Relaxed structures from a DFT study of one Mo atom on free-standing monolayer 1H-TaS2 with one Ta vacancy

They can include metastable forms and reference structures, such as a clean host or a free molecule. Learned potentials proposed many of the starting structures, and made any amorphous part.

A slab (MoS32Ta15, net moment 2 μB), relaxed in rev-vdW-DF2:
48
Lattice="13.3021 0 0 -6.6511 11.52 0 0 0 17" pbc="T T F"
S 4.765 10.434 6.401
S 10.01 1.949 6.647
S 4.971 4.787 6.649
S 8.364 4.835 6.624
S 6.689 7.703 6.648
S 1.583 10.573 6.642
S 6.628 1.917 6.651
S -1.654 4.803 6.688
S 3.289 7.608 6.651
S -3.32 7.687 6.691
S -0.029 7.659 6.749
S 3.231 1.865 6.841
S 1.633 4.739 6.76
S -1.734 10.573 6.758
S -0.021 1.8 6.952
S -5.109 10.612 6.951
Ta 4.966 8.745 8.119
Ta 3.414 11.447 8.116
Ta 6.618 0.002 8.23
Ta -1.621 2.912 8.241
Ta 8.297 2.933 8.18
Ta 3.316 5.718 8.234
Ta 6.684 5.723 8.182
Ta -4.936 8.671 8.236
Ta 1.676 8.658 8.213
Ta 5.047 2.921 8.253
Ta -0.044 5.708 8.312
Ta -3.302 5.769 8.256
Ta -1.735 8.64 8.31
Ta 1.622 2.869 8.419
Ta -3.356 11.479 8.421
S 9.976 1.883 9.706
S 3.366 7.692 9.731
S 6.62 7.71 9.704
S 1.695 10.598 9.734
S 4.972 10.553 9.704
S 6.732 1.933 9.783
S 8.321 4.809 9.787
S 5.038 4.865 9.789
S 0.031 7.694 9.8
S -1.698 4.814 9.874
S 1.691 4.866 9.887
S -3.333 7.646 9.867
S -1.587 10.557 9.885
S 3.587 2.063 9.992
S -0.138 2.117 10.143
S -4.891 10.359 10.15
Mo 1.71 1.002 10.599

A slab (MoS32Ta15, net moment 2 μB), relaxed in rev-vdW-DF2:
48
Lattice="13.3021 0 0 -6.6511 11.52 0 0 0 17" pbc="T T F"
S 0.001 1.877 6.914
S 3.323 1.921 6.94
S 6.642 1.921 6.936
S -1.673 4.785 6.95
S 1.671 4.777 6.935
S 4.986 4.801 6.932
S 8.309 4.808 6.936
S -3.351 7.695 6.943
S 3.35 7.685 6.934
S 6.649 7.682 6.939
S -5.029 10.583 6.92
S -1.688 10.574 6.945
S 1.671 10.576 6.95
S 5.026 10.581 6.914
S 9.967 1.926 6.955
S 0.001 7.679 6.966
Ta 6.645 -0.001 8.5
Mo 13.298 0.004 8.5
Ta -1.6 2.817 8.5
Ta 1.615 2.828 8.5
Ta 4.971 2.887 8.5
Ta 8.299 2.888 8.5
Ta 0.021 5.708 8.5
Ta -3.327 5.767 8.5
Ta 3.321 5.764 8.5
Ta 6.636 5.774 8.5
Ta 1.719 8.647 8.5
Ta -5.021 8.707 8.5
Ta -1.686 8.652 8.5
Ta 5.009 8.705 8.5
Ta -3.402 11.515 8.5
Ta 3.411 11.497 8.5
S 9.967 1.925 10.045
S -1.674 4.785 10.05
S 0.001 7.679 10.034
S 1.671 10.576 10.05
S 0.001 1.877 10.086
S 3.323 1.921 10.061
S 6.642 1.921 10.065
S 1.671 4.777 10.065
S 4.986 4.801 10.069
S 8.309 4.808 10.064
S -3.351 7.695 10.057
S 3.35 7.685 10.066
S 6.648 7.683 10.061
S -5.029 10.583 10.08
S -1.688 10.574 10.055
S 5.026 10.581 10.085
